Relaxed structures: P-3m1 MgCl2(0001) on 6H SiC(0001)B

3 cells of MgCl2(0001) on 4 of SiC(0001)B, with [01-10] along [11-20]; the film is strained by −1.8% and −1.8% in the plane and +2.6% along its normal. The learned potential PET-MAD placed the film on the substrate, for up to three pairs of terminations. DFT then relaxed up to 6 Å on each side of the interface, with the rest of the substrate held and the rest of the film rigid, and the same atoms of each slab alone.

The interface (36 C, 24 Cl, 12 Mg and 36 Si atoms), relaxed in r2SCAN+rVV10:
108
Lattice="6.1485 0 0 -3.0743 5.3248 0 0 0 57.6" pbc="T T F"
Si 0.003 1.832 6.572
Si -1.491 4.412 6.571
Si 1.49 4.412 6.573
C -0.001 0.001 6.795
C -1.518 2.674 6.826
C 1.524 2.672 6.823
C -0.001 5.307 6.824
Si 3.074 0.032 8.686
Si 1.565 2.648 8.686
Si 4.585 2.648 8.687
Si 0 0.001 8.798
C 0 1.78 9.333
C -1.533 4.436 9.333
C 1.532 4.436 9.332
C 3.074 1.776 9.352
Si 0 1.775 11.233
Si 3.074 1.775 11.233
Si -1.537 4.437 11.233
Si 1.537 4.437 11.233
C 1.537 0.887 11.859
C 4.611 0.887 11.859
C 0 3.55 11.859
C 3.074 3.55 11.859
Si 1.537 0.887 13.745
Si 4.611 0.887 13.745
Si 0 3.55 13.745
Si 3.074 3.55 13.745
C 0 0 14.369
C 3.074 0 14.369
C -1.537 2.662 14.369
C 1.537 2.662 14.369
Si 0 0 16.26
Si 3.074 0 16.26
Si -1.537 2.662 16.26
Si 1.537 2.662 16.26
C 1.537 0.887 16.891
C 4.611 0.887 16.891
C 0 3.55 16.891
C 3.074 3.55 16.891
Si 1.537 0.887 18.776
Si 4.611 0.887 18.776
Si 0 3.55 18.776
Si 3.074 3.55 18.776
C 0 1.775 19.402
C 3.074 1.775 19.402
C -1.537 4.437 19.402
C 1.537 4.437 19.402
Si 0 1.775 21.288
Si 3.074 1.775 21.288
Si -1.537 4.437 21.288
Si 1.537 4.437 21.288
C 0 0 21.912
C 3.074 0 21.912
C -1.537 2.662 21.912
C 1.537 2.662 21.912
Si 0 0.014 23.813
Si 3.075 0 23.785
Si -1.525 2.655 23.812
Si 1.525 2.655 23.812
C 3.075 1.766 24.393
C -1.529 4.441 24.393
C 1.53 4.441 24.393
C 0 1.775 24.559
Si 3.075 1.886 26.253
Si -1.633 4.381 26.253
Si 1.635 4.381 26.252
Si 0.001 1.774 26.579
C 3.075 3.549 26.884
C 1.628 0.835 26.971
C 4.522 0.835 26.971
C 0.001 3.653 26.971
Si 0.001 5.324 27.803
Cl 0.001 1.768 30.52
Cl 3.075 3.543 30.527
Cl 0.001 5.318 30.567
Mg 4.119 1.808 31.928
Mg 1.051 3.506 31.928
Mg -2.093 5.314 31.928
Cl 2.057 1.749 33.321
Cl -1.01 3.557 33.321
Cl 2.031 5.322 33.321
Cl 4.105 1.764 36.43
Cl 1.031 3.538 36.43
Cl -2.044 5.314 36.43
Mg 2.055 1.764 37.824
Mg -1.019 3.539 37.824
Mg 2.055 5.314 37.824
Cl 0.005 1.764 39.219
Cl 3.08 3.539 39.219
Cl 0.005 5.314 39.219
Cl 4.105 1.764 42.429
Cl 1.031 3.538 42.429
Cl -2.044 5.314 42.429
Mg 2.055 1.764 43.824
Mg -1.019 3.539 43.824
Mg 2.055 5.314 43.824
Cl 0.005 1.764 45.218
Cl 3.08 3.539 45.218
Cl 0.005 5.314 45.218
Cl 4.108 1.764 48.33
Cl 1.034 3.539 48.33
Cl -2.04 5.314 48.33
Mg 2.058 1.766 49.716
Mg -1.016 3.541 49.716
Mg 2.058 5.315 49.716
Cl 0.011 1.766 51.116
Cl 3.085 3.54 51.116
Cl 0.011 5.315 51.116

The strained slab of P-3m1 MgCl2(0001) alone (24 Cl and 12 Mg atoms), relaxed in r2SCAN+rVV10:
36
Lattice="6.1485 0 0 -3.0743 5.3248 0 0 0 34.56" pbc="T T F"
Cl 0.007 1.757 6.971
Cl 3.081 3.533 6.972
Cl 0.008 5.307 6.973
Mg 4.105 1.76 8.372
Mg 1.031 3.534 8.372
Mg -2.043 5.31 8.372
Cl 2.058 1.759 9.762
Cl -1.017 3.534 9.762
Cl 2.057 5.309 9.761
Cl 4.11 1.758 12.903
Cl 1.036 3.533 12.903
Cl -2.038 5.308 12.903
Mg 2.061 1.759 14.297
Mg -1.013 3.534 14.297
Mg 2.061 5.309 14.297
Cl 0.011 1.759 15.691
Cl 3.085 3.534 15.691
Cl 0.011 5.309 15.691
Cl 4.11 1.758 18.902
Cl 1.036 3.533 18.902
Cl -2.038 5.308 18.902
Mg 2.061 1.759 20.296
Mg -1.013 3.534 20.296
Mg 2.061 5.309 20.296
Cl 0.011 1.759 21.691
Cl 3.085 3.534 21.691
Cl 0.011 5.309 21.691
Cl 4.114 1.759 24.803
Cl 1.04 3.534 24.803
Cl -2.034 5.309 24.803
Mg 2.064 1.76 26.189
Mg -1.01 3.535 26.189
Mg 2.064 5.31 26.189
Cl 0.016 1.76 27.589
Cl 3.09 3.535 27.589
Cl 0.016 5.31 27.589

The interface (36 C, 24 Cl, 12 Mg and 36 Si atoms), relaxed in r2SCAN+rVV10:
108
Lattice="6.1485 0 0 -3.0743 5.3248 0 0 0 57.6" pbc="T T F"
Si 1.538 0.93 6.559
Si 0.037 3.525 6.559
Si 3.036 3.524 6.559
C 0.026 1.786 6.845
C 3.053 1.784 6.841
C -1.538 4.434 6.807
C 1.537 4.404 6.844
Si -0.006 1.771 8.727
Si 3.081 1.769 8.725
Si 1.538 4.443 8.726
Si -1.538 4.436 8.818
C 3.078 0 9.36
C 6.144 0.002 9.36
C 1.538 2.662 9.378
C 4.61 2.658 9.36
Si 0 0 11.265
Si 3.074 0 11.265
Si -1.537 2.662 11.265
Si 1.537 2.662 11.265
C 0 1.775 11.896
C 3.074 1.775 11.896
C -1.537 4.437 11.896
C 1.537 4.437 11.896
Si 0 1.775 13.781
Si 3.074 1.775 13.781
Si -1.537 4.437 13.781
Si 1.537 4.437 13.781
C 1.537 0.887 14.406
C 4.611 0.887 14.406
C 0 3.55 14.406
C 3.074 3.55 14.406
Si 1.537 0.887 16.292
Si 4.611 0.887 16.292
Si 0 3.55 16.292
Si 3.074 3.55 16.292
C 0 0 16.916
C 3.074 0 16.916
C -1.537 2.662 16.916
C 1.537 2.662 16.916
Si 0 0 18.807
Si 3.074 0 18.807
Si -1.537 2.662 18.807
Si 1.537 2.662 18.807
C 1.537 0.887 19.438
C 4.611 0.887 19.438
C 0 3.55 19.438
C 3.074 3.55 19.438
Si 1.537 0.887 21.323
Si 4.611 0.887 21.323
Si 0 3.55 21.323
Si 3.074 3.55 21.323
C 0 1.775 21.949
C 3.074 1.775 21.949
C -1.537 4.437 21.949
C 1.537 4.437 21.949
Si -0.01 1.78 23.847
Si 3.084 1.78 23.847
Si -1.537 4.426 23.847
Si 1.537 4.437 23.809
C 0.003 0.002 24.413
C 3.071 0.002 24.413
C 1.537 2.658 24.413
C -1.537 2.662 24.584
Si 1.537 2.777 26.277
Si 0.1 5.267 26.277
Si 2.975 5.267 26.277
Si -1.537 2.662 26.601
C 1.537 4.437 26.922
C 0.09 1.722 26.999
C 2.984 1.722 26.999
C -1.537 4.541 26.999
Si 1.537 0.887 27.827
Cl 4.598 2.664 30.538
Cl 1.523 4.439 30.546
Cl 1.524 0.889 30.586
Mg 5.578 0.886 31.947
Mg 2.568 2.705 31.947
Mg -0.5 4.402 31.947
Cl 3.554 0.893 33.339
Cl 0.505 2.645 33.339
Cl -2.562 4.454 33.339
Cl 5.626 0.885 36.447
Cl 2.551 2.66 36.447
Cl -0.523 4.435 36.447
Mg 3.576 0.886 37.841
Mg 0.502 2.661 37.841
Mg 3.576 4.436 37.841
Cl 1.526 0.885 39.236
Cl 4.6 2.66 39.236
Cl 1.526 4.435 39.236
Cl 5.626 0.885 42.446
Cl 2.551 2.66 42.446
Cl -0.523 4.435 42.446
Mg 3.576 0.886 43.84
Mg 0.502 2.661 43.84
Mg 3.576 4.436 43.84
Cl 1.526 0.885 45.235
Cl 4.6 2.66 45.235
Cl 1.526 4.435 45.235
Cl 5.629 0.886 48.347
Cl 2.555 2.661 48.347
Cl -0.519 4.436 48.347
Mg 3.579 0.887 49.733
Mg 0.505 2.662 49.733
Mg 3.579 4.437 49.733
Cl 1.531 0.887 51.133
Cl 4.606 2.662 51.133
Cl 1.531 4.437 51.133

The interface (36 C, 24 Cl, 12 Mg and 36 Si atoms), relaxed in r2SCAN+rVV10:
108
Lattice="6.1485 0 0 -3.0743 5.3248 0 0 0 60.48" pbc="T T F"
C -1.537 4.437 7.735
Si 4.612 0.888 8.374
Si 1.535 0.819 8.623
Si -0.059 3.586 8.626
Si 3.133 3.585 8.625
C -0.014 1.767 9.084
C 3.088 1.767 9.08
C 1.537 4.454 9.083
C -1.537 4.438 9.441
Si -0.007 1.772 11.056
Si 3.079 1.77 11.054
Si 1.537 4.445 11.054
Si -1.538 4.436 11.223
C 3.091 0.009 11.706
C 6.13 0.011 11.707
C 4.609 2.641 11.708
C 1.536 2.662 11.657
Si 0 0 13.6
Si 3.074 0 13.6
Si -1.537 2.662 13.6
Si 1.537 2.662 13.6
C 0 1.775 14.231
C 3.074 1.775 14.231
C -1.537 4.437 14.231
C 1.537 4.437 14.231
Si 0 1.775 16.116
Si 3.074 1.775 16.116
Si -1.537 4.437 16.116
Si 1.537 4.437 16.116
C 1.537 0.887 16.742
C 4.611 0.887 16.742
C 0 3.55 16.742
C 3.074 3.55 16.742
Si 1.537 0.887 18.628
Si 4.611 0.887 18.628
Si 0 3.55 18.628
Si 3.074 3.55 18.628
C 0 0 19.252
C 3.074 0 19.252
C -1.537 2.662 19.252
C 1.537 2.662 19.252
Si 0 0 21.143
Si 3.074 0 21.143
Si -1.537 2.662 21.143
Si 1.537 2.662 21.143
C 1.537 0.887 21.774
C 4.611 0.887 21.774
C 0 3.55 21.774
C 3.074 3.55 21.774
Si 1.537 0.887 23.659
Si 4.611 0.887 23.659
Si 0 3.55 23.659
Si 3.074 3.55 23.659
C 0.005 1.772 24.275
C 3.069 1.772 24.275
C -1.537 4.444 24.275
C 1.537 4.438 24.278
Si -0.016 1.785 26.175
Si 3.088 1.785 26.176
Si -1.538 4.422 26.176
Si 1.536 4.439 26.173
C -1.538 2.665 26.731
C 1.536 2.682 26.783
C 0.015 5.318 26.784
C 3.058 5.318 26.783
Si 0.196 0.119 28.681
Si 2.876 0.118 28.682
Si 1.534 2.437 28.68
Si -1.539 2.666 28.657
C -0.039 1.801 29.205
C 3.109 1.801 29.203
C -1.539 4.399 29.202
Cl 1.522 0.959 32.193
Cl -1.553 2.735 32.206
Cl 1.521 4.51 32.151
Mg -0.528 0.963 33.574
Mg 2.547 2.734 33.574
Mg -0.53 4.511 33.575
Cl 3.573 0.954 34.969
Cl 0.502 2.743 34.968
Cl -2.587 4.513 34.968
Cl 1.513 0.973 38.07
Cl -1.561 2.747 38.07
Cl 1.513 4.522 38.07
Mg -0.536 0.973 39.465
Mg 2.538 2.748 39.465
Mg -0.536 4.523 39.465
Cl 3.562 0.973 40.859
Cl 0.488 2.748 40.859
Cl -2.586 4.523 40.859
Cl 1.513 0.973 44.07
Cl -1.561 2.747 44.07
Cl 1.513 4.522 44.07
Mg -0.536 0.973 45.464
Mg 2.538 2.748 45.464
Mg -0.536 4.523 45.464
Cl 3.562 0.973 46.858
Cl 0.488 2.748 46.858
Cl -2.586 4.523 46.858
Cl 1.517 0.973 49.97
Cl -1.557 2.748 49.97
Cl 1.517 4.523 49.97
Mg -0.533 0.975 51.357
Mg 2.541 2.749 51.357
Mg -0.533 4.524 51.357
Cl 3.568 0.975 52.756
Cl 0.493 2.749 52.756
Cl -2.581 4.524 52.756
